Relaxed point defects in Ta12MoO33 (C2)

Each is one defect in a periodic cell, named by the atoms that it adds and removes. Nearby atoms may have rearranged, and its site needn't be the most stable one. Unless it was free, the lattice is the bulk crystal's, which may come from another functional.

Ta in place of one O atom (Mo3O98Ta37, charge +1), loosely relaxed in r2SCAN:
138
Lattice="0 11.4629 0 -11.1907 5.7315 -0.001 1.3847 5.7315 14.8555" pbc="T T T"
Mo -11.181 10.492 0.016
Mo -11.174 14.315 0.027
O -3.405 1.892 0.139
O -3.422 5.723 0.105
O -3.427 9.522 0.108
O -9.731 5.719 0.214
O -9.724 9.519 0.235
O -9.71 13.361 0.244
Ta -3.452 3.805 0.607
Ta -3.448 11.426 0.608
Ta -3.416 7.615 0.653
O -5.21 3.812 1.184
O -5.204 7.624 1.156
O -5.208 11.444 1.185
O -0.271 1.897 1.428
O -7.193 5.721 1.509
O -0.215 5.712 1.478
O -7.188 9.535 1.513
O -0.209 9.564 1.47
O -7.172 13.36 1.5
Ta -6.958 7.629 2.036
Ta -6.989 11.447 2.035
Ta -6.994 15.274 2.035
O -2.632 3.913 2.266
O -2.638 7.634 2.317
O -2.616 11.374 2.256
O -8.891 11.471 2.594
O -8.892 15.268 2.598
O -8.804 7.633 2.811
Ta -10.596 7.672 3.243
O 0.142 3.827 3.424
O 0.128 7.653 3.414
Ta -10.529 11.499 3.446
O 0.138 11.48 3.429
Ta -10.535 15.298 3.446
O -6.232 7.639 3.677
O -6.353 11.458 3.711
O -6.35 15.284 3.71
O -1.603 13.388 3.839
O -1.494 5.756 3.998
O -1.494 9.542 3.985
Ta -2.069 3.877 4.148
Ta -2.06 11.427 4.15
Ta -2.017 7.651 4.254
O -3.732 11.461 4.832
O -3.733 15.309 4.842
O -3.718 7.652 4.896
O -9.968 11.462 5.192
O -9.972 15.291 5.194
O -5.63 5.732 5.473
O -5.629 9.56 5.477
O -5.598 13.378 5.45
Ta -5.597 7.646 5.628
Ta -5.599 11.469 5.654
Ta -5.607 15.287 5.657
Ta -0.575 13.366 5.78
O -1.184 3.83 5.991
O -1.169 7.652 5.972
O -1.188 11.429 5.994
O -7.553 7.648 6.14
O -7.461 11.487 6.328
O -7.466 15.274 6.327
Ta -9.151 11.474 7.032
Ta -9.158 15.283 7.031
O -9.674 9.549 7.126
O -9.678 17.207 7.126
Ta -9.122 19.112 7.072
O -9.659 13.376 7.157
O -4.997 7.641 7.44
O -4.884 11.474 7.415
O -4.891 15.278 7.417
O -0.104 5.755 7.714
O -0.097 9.534 7.723
Ta -0.658 7.646 7.817
O -0.099 13.38 7.897
Ta -0.613 3.88 7.965
Ta -0.613 11.412 7.958
O -2.36 7.645 8.485
O -2.335 11.463 8.53
O -2.338 15.296 8.524
O -8.603 11.44 8.875
O -8.599 15.316 8.874
O -8.613 19.106 8.901
Ta -4.237 7.643 9.181
Ta -4.234 11.463 9.202
Ta -4.239 15.286 9.203
O -4.175 9.553 9.369
O -4.168 13.375 9.372
O -4.175 17.195 9.374
O 0.148 7.646 9.674
O 0.179 11.384 9.737
O 0.168 15.38 9.74
O -6.062 7.649 10.033
O -6.066 11.47 10.014
O -6.066 15.287 10.018
Ta -7.791 11.469 10.609
Ta -7.794 15.293 10.608
Ta -7.778 19.114 10.638
O -8.296 13.379 10.835
O -8.289 9.557 10.874
O -8.287 17.204 10.878
O -3.428 7.638 11.115
O -3.418 11.457 11.118
O -3.416 15.275 11.116
Ta 0.743 7.659 11.402
O -9.932 19.116 11.44
O -9.892 11.482 11.47
Ta 0.767 11.473 11.488
O -9.891 15.283 11.466
Ta 0.764 15.308 11.495
O -0.896 7.634 12.27
O -0.89 11.448 12.3
O -0.893 15.28 12.302
O -7.19 11.47 12.547
O -7.195 15.268 12.55
O -7.201 19.105 12.564
Ta -2.806 7.626 12.791
Ta -2.813 11.457 12.806
Ta -2.82 15.261 12.806
O -2.622 9.536 13.341
O -2.618 13.357 13.322
O -2.631 17.179 13.335
O -9.576 13.373 13.391
O -9.558 17.205 13.425
O -9.56 21.015 13.424
O -4.602 11.451 13.634
O -4.606 15.26 13.635
O -4.596 19.091 13.636
Ta -6.374 11.441 14.192
Ta -6.381 15.255 14.193
Ta -6.363 19.08 14.203
O -0.073 9.547 14.639
O -0.091 17.157 14.586
O -6.394 13.354 14.739
O -0.066 13.36 14.662
O -6.383 17.172 14.718
O -6.381 21.002 14.719
Mo 1.372 6.651 14.808

Ta in place of one O atom (Mo3O98Ta37, charge +3), loosely relaxed in r2SCAN:
138
Lattice="0 11.4629 0 -11.1907 5.7315 -0.001 1.3847 5.7315 14.8555" pbc="T T T"
Mo -0.005 8.562 0.009
O -3.442 1.892 0.136
O -9.702 5.697 0.103
O -3.471 5.721 0.096
O -3.437 9.536 0.139
O -9.713 9.524 0.197
O -9.713 13.346 0.197
Ta -3.433 3.778 0.689
Ta -3.431 7.647 0.699
Ta -3.442 11.434 0.674
O -5.214 3.817 1.207
O -5.216 7.608 1.212
O -5.221 11.436 1.183
O -0.207 1.869 1.44
O -0.214 5.73 1.439
O -0.194 9.562 1.443
O -7.175 5.706 1.456
O -7.194 9.519 1.5
O -7.185 13.354 1.502
Ta -7.009 11.446 2.015
Ta -6.996 7.631 2.062
Ta -6.999 15.25 2.057
O -2.627 3.813 2.326
O -2.64 7.645 2.344
O -2.632 11.451 2.32
O -8.907 7.593 2.573
O -8.905 11.446 2.588
O -8.896 15.292 2.598
O 0.102 3.821 3.398
O 0.099 7.649 3.413
Ta -10.549 7.651 3.444
Ta -10.572 11.476 3.397
O 0.102 11.466 3.437
Ta -10.549 15.297 3.452
O -6.37 7.627 3.74
O -6.338 11.521 3.683
O -6.353 15.305 3.736
O -1.516 5.737 4
O -1.508 9.555 4.023
O -1.507 13.376 4.008
Ta -2.027 11.471 4.245
Ta -2.014 3.83 4.268
Ta -2.02 7.648 4.279
O -3.735 7.665 4.887
O -3.737 11.49 4.869
O -3.734 15.318 4.858
O -9.962 7.658 5.182
O -10.019 11.456 5.163
O -9.967 15.267 5.19
O -5.644 9.589 5.405
O -5.588 13.408 5.541
O -5.606 5.787 5.555
Ta -5.62 11.5 5.582
Ta -5.583 15.335 5.647
Ta -5.584 7.704 5.673
O -1.195 3.828 6
O -1.216 7.622 6.024
O -1.227 11.467 6.004
O -7.513 11.505 6.176
O -7.458 15.306 6.325
O -7.46 7.683 6.352
Ta -9.173 11.483 6.926
Ta -9.142 15.285 7.026
Ta -9.158 19.127 7.019
O -9.703 17.201 7.137
O -9.682 9.575 7.169
O -9.68 13.372 7.168
O -5.011 11.374 7.446
O -4.89 15.352 7.441
O -4.897 7.888 7.482
O -0.129 5.754 7.738
O -0.093 9.552 7.718
O -0.132 13.382 7.729
Ta -0.636 3.848 7.832
Ta -0.599 11.469 7.79
Ta -0.665 7.681 7.851
O -2.362 7.908 8.586
O -2.305 11.344 8.584
O -2.333 15.3 8.552
O -8.305 11.446 8.721
O -8.58 15.29 8.87
O -8.612 19.065 8.864
Ta -4.139 11.618 9.06
Ta -4.228 7.683 9.228
Ta -4.203 15.375 9.18
O -4.277 13.42 9.304
O -4.133 17.302 9.297
O 0.176 7.591 9.685
O 0.184 11.453 9.667
O 0.171 15.305 9.689
O -4.7 9.698 9.835
O -6.077 7.532 10.032
O -6.031 15.371 10.017
Ta -7.906 11.446 10.515
Ta -7.758 15.269 10.592
Ta -7.811 19.07 10.584
O -8.314 9.525 10.798
O -8.247 13.362 10.844
O -8.308 17.171 10.879
O -3.433 7.736 11.141
O -3.443 15.312 11.111
O -3.456 11.489 11.16
Ta 0.749 7.644 11.423
Ta -5.327 10.632 11.395
Ta 0.801 11.45 11.375
O -9.904 15.26 11.422
Ta 0.736 15.265 11.43
O -9.911 19.091 11.432
O -9.838 11.446 11.47
O -0.894 11.454 12.221
O -0.897 7.606 12.262
O -0.914 15.246 12.27
O -7.043 11.299 12.447
O -7.187 15.265 12.535
O -7.178 19.158 12.528
Ta -2.799 7.633 12.833
Ta -2.826 15.293 12.806
Ta -2.652 11.477 12.896
O -2.599 9.545 13.346
O -2.632 17.182 13.335
O -4.675 11.31 13.376
O -9.609 13.386 13.408
O -2.651 13.362 13.357
O -9.621 17.172 13.394
O -9.602 20.983 13.403
O -4.602 15.264 13.632
O -4.603 19.117 13.626
Ta -6.381 15.244 14.182
Ta -6.386 19.06 14.185
Ta -6.407 11.403 14.269
O -0.108 17.185 14.623
O -0.103 9.54 14.663
O -6.339 13.32 14.656
O -0.107 13.349 14.673
O -6.372 17.168 14.703
O -6.373 20.981 14.742
Mo 1.366 6.656 14.836
Mo 1.384 10.475 14.851

Ta in place of one O atom (Mo3O98Ta37, charge +5), loosely relaxed in r2SCAN:
138
Lattice="0 11.4629 0 -11.1907 5.7315 -0.001 1.3847 5.7315 14.8555" pbc="T T T"
Mo -0.02 8.556 0.007
O -3.462 1.891 0.142
O -3.49 5.73 0.075
O -3.453 9.54 0.13
O -9.727 9.535 0.181
O -9.743 13.315 0.198
Ta -3.437 3.768 0.709
Ta -3.436 7.669 0.716
Ta -3.462 11.436 0.674
O -5.22 3.824 1.21
O -5.225 7.598 1.208
O -5.232 11.424 1.196
O -0.186 1.827 1.421
O -7.16 5.702 1.425
O -0.227 5.734 1.443
O -0.176 9.58 1.426
O -7.211 9.499 1.487
O -7.187 13.337 1.528
Ta -7.031 11.424 2.009
Ta -6.992 7.639 2.08
Ta -6.999 15.22 2.076
O -2.63 3.815 2.34
O -2.617 11.451 2.299
O -2.648 7.655 2.354
O -8.901 7.554 2.555
O -8.918 11.434 2.565
O -8.888 15.321 2.604
O 0.117 3.816 3.389
Ta -10.538 7.646 3.45
O 0.11 7.65 3.411
Ta -10.572 11.473 3.399
O 0.109 11.466 3.443
Ta -10.541 15.298 3.461
O -6.361 7.658 3.748
O -6.375 11.479 3.687
O -6.348 15.302 3.747
O -1.499 5.738 4.003
O -1.498 9.557 4.021
O -1.489 13.377 3.997
Ta -2.02 11.472 4.214
Ta -2 3.829 4.275
Ta -2.006 7.648 4.285
O -3.729 11.499 4.832
O -3.717 7.658 4.901
O -3.714 15.321 4.879
O -9.94 7.666 5.181
O -9.978 11.453 5.163
O -9.955 15.265 5.197
O -5.596 9.593 5.443
O -5.604 5.785 5.546
Ta -5.613 11.511 5.529
O -5.582 13.412 5.5
Ta -5.563 15.338 5.649
Ta -5.562 7.703 5.676
O -1.166 3.827 6.001
O -1.204 7.625 6.029
O -1.214 11.479 5.991
O -7.475 11.505 6.237
O -7.444 7.708 6.328
O -7.437 15.292 6.345
Ta -9.159 11.488 6.92
Ta -9.121 15.274 7.023
Ta -9.126 19.15 7.01
O -9.673 17.205 7.13
O -9.644 9.589 7.201
O -9.674 13.37 7.171
O -4.933 11.448 7.394
O -4.919 7.836 7.508
O -4.884 15.326 7.454
O -0.118 5.756 7.74
O -0.087 9.556 7.716
Ta -0.516 11.487 7.727
O -0.085 13.401 7.721
Ta -0.634 3.856 7.834
Ta -0.651 7.682 7.847
O -2.351 7.882 8.613
O -2.252 11.43 8.558
O -2.336 15.284 8.553
O -8.305 11.501 8.787
O -8.535 19.038 8.85
O -8.594 15.266 8.886
Ta -4.048 11.588 8.97
Ta -4.207 7.653 9.225
Ta -4.203 15.326 9.188
O -4.304 13.377 9.377
O -4.162 17.289 9.354
O 0.201 11.466 9.644
O 0.203 7.589 9.677
O -4.628 9.797 9.682
O 0.165 15.318 9.698
O -6.039 15.387 10.018
O -6.032 7.752 10.159
Ta -7.96 11.482 10.567
Ta -7.76 15.308 10.59
Ta -7.816 19.098 10.589
O -8.307 9.544 10.757
O -8.202 13.361 10.91
O -8.31 17.193 10.884
O -3.45 15.316 11.116
O -3.509 7.911 11.179
O -3.721 11.463 11.219
Ta 0.711 7.676 11.426
Ta 0.769 11.461 11.361
O -9.933 15.276 11.413
Ta 0.708 15.254 11.439
O -9.912 19.102 11.415
Ta -5.265 10.363 11.473
O -9.815 11.459 11.454
O -1.002 11.473 12.104
O -0.943 7.59 12.22
O -0.932 15.238 12.275
O -6.907 11.035 12.395
O -7.209 15.286 12.533
O -7.192 19.213 12.55
Ta -2.853 15.311 12.81
Ta -2.831 7.657 12.855
Ta -2.664 11.487 12.964
O -2.708 13.357 13.349
O -2.665 17.201 13.327
O -2.544 9.545 13.368
O -4.691 11.111 13.381
O -9.669 13.412 13.405
O -9.711 17.182 13.381
O -9.616 20.968 13.393
O -4.619 15.271 13.633
O -4.631 19.167 13.638
Ta -6.401 15.248 14.173
Ta -6.422 19.059 14.214
Ta -6.407 11.388 14.348
O -6.333 13.298 14.592
O -0.134 17.188 14.589
O -0.11 9.534 14.696
O -0.134 13.358 14.677
O -6.374 17.164 14.705
Mo 1.342 6.644 14.807
O -8.313 11.412 14.813
O -6.413 20.953 14.798
Mo 1.366 10.485 14.854

Ta in place of one O atom (Mo3O98Ta37, charge +7), loosely relaxed in r2SCAN:
138
Lattice="0 11.4629 0 -11.1907 5.7315 -0.001 1.3847 5.7315 14.8555" pbc="T T T"
Mo -0.054 4.742 0.018
O -7.864 15.266 0.012
O -3.601 1.924 0.086
O -3.514 5.751 0.077
Mo -0.018 8.584 0.05
O -3.501 9.564 0.137
O -9.726 9.584 0.239
O -9.722 13.345 0.277
Ta -3.479 3.826 0.722
Ta -3.469 7.674 0.716
Ta -3.456 11.448 0.69
O -5.271 3.903 1.186
O -5.253 7.6 1.207
O 0.04 1.585 1.324
O -5.205 11.452 1.266
O -0.259 5.762 1.431
O -0.082 9.762 1.359
O -7.179 5.738 1.54
O -7.205 9.581 1.52
O -7.129 13.363 1.506
Ta -6.994 7.737 2.115
Ta -6.993 11.474 2.088
Ta -7 15.208 2.147
O -2.576 11.489 2.28
O -2.702 3.82 2.365
O -2.706 7.657 2.367
O -8.913 11.499 2.538
O -8.866 7.607 2.628
O -8.874 15.317 2.66
O 0.119 3.819 3.328
O 0.1 7.669 3.355
Ta -10.57 11.485 3.362
Ta -10.527 7.654 3.484
O 0.136 11.476 3.498
Ta -10.539 15.31 3.505
O -6.305 7.758 3.765
O -6.373 11.488 3.769
O -6.305 15.223 3.789
O -1.493 5.742 3.992
O -1.498 9.565 3.994
O -1.477 13.389 3.964
Ta -2.009 11.484 4.22
Ta -2 3.836 4.272
Ta -2.014 7.651 4.252
O -3.713 11.503 4.84
O -3.684 15.321 4.945
O -3.685 7.646 4.963
O -9.97 11.448 5.132
O -9.948 7.688 5.212
O -9.963 15.249 5.232
O -5.604 5.768 5.507
O -5.522 9.589 5.558
Ta -5.563 11.507 5.635
O -5.54 13.405 5.573
Ta -5.56 7.685 5.656
Ta -5.536 15.326 5.702
O -1.128 3.808 5.982
O -1.143 7.632 5.977
O -1.183 11.491 5.981
O -7.447 7.705 6.292
O -7.453 11.483 6.269
O -7.43 15.281 6.357
Ta -9.161 11.457 6.875
Ta -9.099 19.151 7.024
Ta -9.098 15.263 7.054
O -9.632 9.576 7.217
O -9.669 13.345 7.182
O -9.629 17.206 7.172
O -5.01 7.694 7.547
O -4.9 11.494 7.494
O -4.926 15.337 7.527
O -0.102 5.728 7.727
O -0.081 9.545 7.71
Ta -0.481 11.478 7.714
O -0.047 13.398 7.748
Ta -0.662 3.832 7.822
Ta -0.595 7.646 7.765
O -2.346 7.732 8.517
O -2.22 11.504 8.524
O -2.378 15.283 8.519
O -8.342 11.452 8.783
O -8.599 15.22 8.917
O -8.38 19.085 8.864
Ta -4.125 7.634 9.145
Ta -3.967 11.563 9.068
Ta -4.217 15.309 9.25
O -4.491 9.678 9.519
O -4.272 13.339 9.543
O -4.246 17.285 9.519
O 0.149 7.607 9.675
O 0.176 11.431 9.656
O 0.061 15.31 9.722
O -6.063 15.31 10.079
O -6.008 8.105 10.54
Ta -8.087 11.418 10.548
Ta -7.782 15.281 10.633
Ta -7.886 19.127 10.664
O -8.501 9.523 10.89
O -8.313 17.193 10.878
O -8.312 13.322 10.963
O -6.318 10.897 11.06
O -3.438 15.317 11.138
O -3.457 8.151 11.154
O -3.555 11.069 11.205
Ta 0.701 7.687 11.388
Ta 0.744 11.451 11.368
Ta 0.612 15.237 11.448
O -9.96 15.274 11.424
O -9.949 19.085 11.389
Ta -4.946 9.588 11.514
O -9.924 11.452 11.47
O -1.013 7.58 12.193
O -0.999 11.556 12.155
O -0.988 15.256 12.37
O -7.264 15.259 12.581
O -7.426 19.12 12.657
Ta -2.911 15.307 12.845
Ta -2.757 7.671 12.889
Ta -2.696 11.494 12.902
O -4.87 8.224 13.149
O -4.871 11.019 13.259
O -2.8 13.351 13.342
O -2.836 17.259 13.325
O -2.558 9.58 13.383
O -9.804 13.476 13.432
O -9.751 17.166 13.401
O -9.662 20.931 13.409
O -4.664 15.279 13.647
O -8.141 11.461 14.164
Ta -6.436 15.29 14.212
Ta -6.507 19.114 14.226
Ta -6.265 11.426 14.515
O -0.187 17.219 14.509
O -6.274 17.244 14.646
Mo -9.794 12.245 14.66
O -6.292 13.359 14.709
O -0.141 9.502 14.771
O -0.145 13.41 14.758

Ta in place of one O atom (Mo3O98Ta37, charge +2, atomic moments summing to 0.8 μB), loosely relaxed in r2SCAN:
138
Lattice="0 11.4629 0 -11.1907 5.7315 -0.001 1.3847 5.7315 14.8555" pbc="T T T"
Mo -11.186 10.491 0.015
Mo -11.164 14.313 0.034
O -3.407 1.889 0.127
O -3.416 5.714 0.101
O -3.412 9.517 0.115
O -9.739 5.726 0.206
O -9.727 9.516 0.23
O -9.706 13.361 0.263
Ta -3.462 3.795 0.585
Ta -3.389 7.606 0.646
Ta -3.447 11.421 0.607
O -5.186 7.624 1.148
O -5.203 3.813 1.19
O -5.201 11.442 1.187
O -0.285 1.895 1.44
O -7.19 5.727 1.51
O -0.221 5.698 1.488
O -7.18 9.534 1.513
O -0.203 9.574 1.467
O -7.168 13.363 1.5
Ta -6.916 7.632 2.024
Ta -6.983 11.445 2.037
Ta -6.998 15.284 2.042
O -2.604 11.399 2.249
O -2.621 3.884 2.262
O -2.63 7.587 2.32
O -8.885 11.466 2.59
O -8.893 15.274 2.603
O -8.789 7.642 2.812
Ta -10.563 7.683 3.206
O 0.139 3.818 3.434
O 0.132 7.65 3.412
Ta -10.517 11.5 3.443
O 0.132 11.496 3.447
Ta -10.538 15.303 3.447
O -6.223 7.646 3.676
O -6.355 11.467 3.714
O -6.348 15.297 3.711
O -1.501 9.529 3.942
O -1.618 13.4 3.927
O -1.485 5.743 4.038
Ta -2.094 3.907 4.111
Ta -2.078 11.409 4.153
Ta -2.014 7.662 4.254
O -3.747 11.447 4.83
O -3.742 15.377 4.822
O -3.715 7.671 4.9
O -9.966 11.455 5.19
O -9.989 15.295 5.198
O -5.585 13.395 5.447
O -5.651 5.749 5.487
O -5.648 9.572 5.483
Ta -5.583 7.662 5.635
Ta -5.602 11.483 5.656
Ta -5.616 15.303 5.662
Ta -0.555 13.232 5.772
O -1.209 3.641 5.989
O -1.161 7.665 5.965
O -1.215 11.311 5.988
O -7.546 7.662 6.158
O -7.466 11.504 6.33
O -7.474 15.282 6.329
Ta -9.148 11.48 7.029
Ta -9.165 15.29 7.031
O -9.689 9.54 7.114
O -9.718 17.24 7.086
Ta -9.082 19.125 7.124
O -9.656 13.38 7.158
O -5.003 7.655 7.449
O -4.895 11.486 7.416
O -4.875 15.288 7.411
O -0.131 5.745 7.668
Ta -0.665 7.659 7.816
O -0.087 9.527 7.75
O -0.124 13.398 7.84
Ta -0.636 11.403 7.947
Ta -0.607 3.904 7.998
O -2.365 7.665 8.479
O -2.352 11.467 8.525
O -2.33 15.343 8.54
O -8.626 11.419 8.875
O -8.609 15.355 8.867
O -8.57 19.101 8.91
Ta -4.235 7.655 9.187
Ta -4.245 11.476 9.202
Ta -4.245 15.298 9.205
O -4.186 9.564 9.375
O -4.154 13.388 9.367
O -4.183 17.207 9.375
O 0.143 7.601 9.664
O 0.181 11.417 9.724
O 0.181 15.361 9.732
O -6.078 11.488 10.003
O -6.074 15.287 10.006
O -6.052 7.651 10.069
Ta -7.797 11.468 10.607
Ta -7.797 15.294 10.606
Ta -7.753 19.112 10.698
O -8.307 13.381 10.816
O -8.283 9.553 10.878
O -8.285 17.207 10.887
O -3.419 7.64 11.111
O -3.431 11.466 11.117
O -3.423 15.28 11.119
Ta 0.741 7.654 11.392
O -9.905 15.281 11.444
O -9.926 19.118 11.44
O -9.896 11.473 11.47
Ta 0.76 11.472 11.475
Ta 0.771 15.301 11.515
O -0.893 7.637 12.268
O -0.895 11.444 12.288
O -0.893 15.277 12.294
O -7.19 11.474 12.542
O -7.195 15.269 12.543
O -7.21 19.108 12.595
Ta -2.798 7.621 12.786
Ta -2.814 11.459 12.798
Ta -2.826 15.257 12.807
O -2.625 9.534 13.342
O -2.61 13.355 13.323
O -2.627 17.175 13.334
O -9.571 13.37 13.377
O -9.568 17.203 13.423
O -9.554 21.005 13.421
O -4.599 11.454 13.638
O -4.606 15.257 13.639
O -4.594 19.09 13.633
Ta -6.371 11.446 14.187
Ta -6.384 15.255 14.191
Ta -6.344 19.082 14.231
O -0.072 9.537 14.64
O -0.082 17.162 14.575
O -6.394 13.356 14.739
O -0.055 13.35 14.671
O -6.379 17.171 14.723
O -6.377 21.008 14.726
Mo 1.37 6.66 14.8

Ta in place of one O atom (Mo3O98Ta37, charge +4, atomic moments summing to 0.8 μB), loosely relaxed in r2SCAN:
138
Lattice="0 11.4629 0 -11.1907 5.7315 -0.001 1.3847 5.7315 14.8555" pbc="T T T"
Mo -0.014 8.561 0.007
O -3.449 1.893 0.137
O -9.709 5.691 0.078
O -3.49 5.725 0.086
O -3.443 9.54 0.137
O -9.723 9.531 0.188
O -9.725 13.34 0.19
Ta -3.436 3.773 0.696
Ta -3.434 7.658 0.707
Ta -3.453 11.436 0.672
O -5.217 3.819 1.212
O -5.22 7.61 1.215
O -5.229 11.437 1.186
O -0.207 1.866 1.435
O -0.218 5.734 1.439
O -0.191 9.564 1.44
O -7.168 5.707 1.457
O -7.2 9.519 1.5
O -7.19 13.351 1.509
Ta -7.021 11.443 2.01
Ta -6.995 7.64 2.075
Ta -6.998 15.238 2.068
O -2.626 3.813 2.329
O -2.641 7.65 2.348
O -2.631 11.454 2.313
O -8.906 7.584 2.567
O -8.911 11.445 2.579
O -8.892 15.303 2.602
O 0.108 3.822 3.398
Ta -10.545 7.652 3.448
O 0.104 7.651 3.415
Ta -10.573 11.477 3.395
O 0.105 11.469 3.437
Ta -10.545 15.299 3.455
O -6.367 7.637 3.749
O -6.353 11.519 3.683
O -6.348 15.291 3.744
O -1.51 5.739 4
O -1.503 9.558 4.022
O -1.5 13.378 4.006
Ta -2.024 11.472 4.226
Ta -2.007 3.832 4.27
Ta -2.013 7.65 4.281
O -3.727 7.663 4.89
O -3.732 11.49 4.856
O -3.726 15.32 4.862
O -9.951 7.661 5.183
O -10 11.458 5.162
O -9.962 15.269 5.194
O -5.63 9.589 5.409
Ta -5.619 11.502 5.548
O -5.575 13.405 5.542
O -5.603 5.785 5.557
Ta -5.572 15.336 5.648
Ta -5.57 7.704 5.678
O -1.184 3.833 6
O -1.21 7.624 6.026
O -1.217 11.472 5.996
O -7.494 11.503 6.203
O -7.448 15.297 6.328
O -7.447 7.692 6.353
Ta -9.168 11.485 6.919
Ta -9.129 15.276 7.023
Ta -9.14 19.139 7.017
O -9.687 17.202 7.134
O -9.667 9.583 7.178
O -9.673 13.37 7.17
O -4.972 11.372 7.423
O -4.887 15.333 7.447
O -4.891 7.882 7.489
O -0.122 5.757 7.74
O -0.083 9.552 7.716
O -0.113 13.389 7.719
Ta -0.631 3.852 7.832
Ta -0.546 11.475 7.751
Ta -0.662 7.681 7.851
O -2.359 7.903 8.596
O -2.278 11.35 8.557
O -2.329 15.284 8.555
O -8.299 11.467 8.748
O -8.577 15.281 8.874
O -8.603 19.064 8.863
Ta -4.076 11.579 8.999
Ta -4.223 7.657 9.23
Ta -4.198 15.344 9.181
O -4.259 13.376 9.3
O -4.131 17.284 9.293
O 0.183 7.592 9.684
O 0.185 11.461 9.654
O 0.177 15.306 9.69
O -4.696 9.754 9.803
O -6.066 7.569 10.045
O -6.025 15.349 10.018
Ta -7.931 11.458 10.536
Ta -7.754 15.278 10.591
Ta -7.81 19.075 10.584
O -8.3 9.529 10.788
O -8.236 13.361 10.87
O -8.308 17.175 10.876
O -3.456 7.767 11.146
O -3.451 15.299 11.112
O -3.582 11.494 11.199
Ta 0.735 7.657 11.425
Ta -5.342 10.587 11.442
Ta 0.792 11.453 11.364
O -9.914 15.266 11.415
Ta 0.727 15.258 11.434
O -9.911 19.094 11.428
O -9.825 11.449 11.455
O -0.941 11.462 12.164
O -0.911 7.611 12.254
O -0.923 15.243 12.265
O -7.016 11.209 12.464
O -7.194 15.273 12.534
O -7.174 19.182 12.528
Ta -2.812 7.638 12.838
Ta -2.836 15.298 12.806
Ta -2.651 11.484 12.926
O -2.593 9.549 13.348
O -2.642 17.187 13.331
O -4.702 11.247 13.38
O -9.628 13.391 13.408
O -2.671 13.363 13.36
O -9.659 17.177 13.383
O -9.615 20.986 13.402
O -4.609 15.267 13.634
O -4.609 19.132 13.636
Ta -6.389 15.253 14.179
Ta -6.397 19.067 14.192
Ta -6.421 11.409 14.326
O -0.12 17.19 14.617
O -0.111 9.544 14.668
O -6.343 13.322 14.653
O -0.119 13.35 14.672
O -6.377 17.171 14.702
Mo 1.353 6.657 14.832
Mo 1.374 10.482 14.848
O -6.386 20.976 14.767

Mo in place of one O atom (Mo4O98Ta36, charge +2), loosely relaxed in r2SCAN:
138
Lattice="0 11.4629 0 -11.1907 5.7315 -0.001 1.3847 5.7315 14.8555" pbc="T T T"
Mo -11.177 10.498 0.023
O -3.418 1.9 0.122
O -3.409 9.536 0.117
O -9.741 5.698 0.194
O -3.415 5.717 0.152
O -9.724 9.528 0.236
O -9.72 13.364 0.206
Ta -3.489 11.444 0.603
Ta -3.404 3.802 0.66
Ta -3.4 7.622 0.651
O -5.177 3.811 1.244
O -5.185 7.642 1.191
O -5.247 11.445 1.162
O -0.225 1.927 1.427
O -0.232 9.533 1.437
O -7.179 5.723 1.509
O -0.213 5.702 1.5
O -7.2 9.533 1.526
O -7.192 13.371 1.516
Ta -6.939 7.621 2.031
Ta -6.963 15.278 2.038
Ta -7.014 11.454 2.054
O -2.567 3.835 2.3
O -2.597 7.669 2.31
O -2.71 11.485 2.279
O -8.913 11.485 2.597
O -8.913 15.342 2.561
O -8.863 7.632 2.725
Ta -10.601 7.734 3.245
O -0.03 11.508 3.243
Ta -10.573 15.335 3.316
O 0.141 7.705 3.454
Ta -10.541 11.535 3.471
O 0.184 3.845 3.552
O -6.3 7.628 3.699
O -6.372 11.461 3.72
O -6.414 15.287 3.742
O -1.498 5.77 4.001
O -1.526 9.596 4.007
O -1.543 13.424 3.987
Ta -2.075 11.508 4.134
Ta -2.036 7.679 4.248
Ta -2.047 3.869 4.253
O -3.769 11.481 4.811
O -3.765 15.346 4.82
O -3.74 7.637 4.875
O -9.964 11.523 5.202
O -9.858 15.503 5.171
Mo -10.593 17.35 5.332
O -5.693 5.737 5.5
O -5.64 9.556 5.48
O -5.626 13.384 5.464
Ta -5.6 7.649 5.655
Ta -5.567 11.471 5.656
Ta -5.593 15.286 5.668
O -1.235 3.828 5.986
O -1.174 7.683 5.96
O -1.305 11.515 6
O -7.556 7.689 6.177
O -7.46 11.481 6.336
O -7.45 15.235 6.397
O -9.684 9.548 7.039
Ta -9.132 11.468 7.036
O -9.681 13.373 7.131
Ta -9.111 19.169 7.118
Ta -9.096 15.214 7.166
O -9.637 17.182 7.219
O -4.884 11.471 7.422
O -4.882 15.287 7.428
O -4.995 7.638 7.453
O -0.083 13.368 7.628
O -0.137 5.73 7.711
O -0.109 9.569 7.673
Ta -0.666 3.828 7.814
Ta -0.67 7.634 7.804
Ta -0.605 11.459 7.931
O -2.359 7.641 8.479
O -2.336 11.472 8.537
O -2.326 15.266 8.55
O -8.615 11.439 8.87
O -8.596 15.27 8.942
O -8.541 19.032 8.887
Ta -4.228 7.643 9.2
Ta -4.194 11.465 9.194
Ta -4.218 15.283 9.207
O -4.175 9.55 9.373
O -4.187 13.375 9.393
O -4.159 17.195 9.385
O 0.161 7.683 9.637
O 0.216 15.227 9.622
O 0.128 11.483 9.733
O -6.064 11.462 10.006
O -6.06 15.3 10.041
O -6.048 7.639 10.061
Ta -7.768 11.462 10.611
Ta -7.745 15.286 10.71
Ta -7.752 19.103 10.679
O -8.282 9.544 10.844
O -8.288 13.369 10.853
O -8.275 17.186 10.892
O -3.423 7.656 11.122
O -3.416 11.452 11.136
O -3.447 15.27 11.138
Ta 0.745 7.651 11.375
O -9.931 11.461 11.399
Ta 0.75 15.289 11.379
O -9.894 19.101 11.441
Ta 0.764 11.471 11.482
O -9.907 15.287 11.453
O -0.888 7.63 12.249
O -0.899 15.272 12.222
O -0.881 11.453 12.315
O -7.191 11.45 12.546
O -7.191 15.251 12.596
O -7.185 19.095 12.575
Ta -2.79 7.644 12.796
Ta -2.803 11.452 12.816
Ta -2.794 15.263 12.803
O -2.606 13.359 13.349
O -2.621 17.182 13.33
O -2.613 9.543 13.357
O -9.578 13.343 13.364
O -9.56 17.201 13.423
O -9.59 21.004 13.37
O -4.596 11.461 13.649
O -4.585 19.087 13.645
O -4.591 15.26 13.66
Ta -6.366 11.437 14.19
Ta -6.344 15.256 14.241
Ta -6.341 19.081 14.218
O -0.063 9.538 14.642
O -0.07 13.337 14.629
O -0.085 17.173 14.628
O -6.385 17.177 14.732
O -6.363 21.003 14.725
Mo 1.379 6.655 14.806
O -6.391 13.348 14.753
Mo -9.799 20.034 14.818
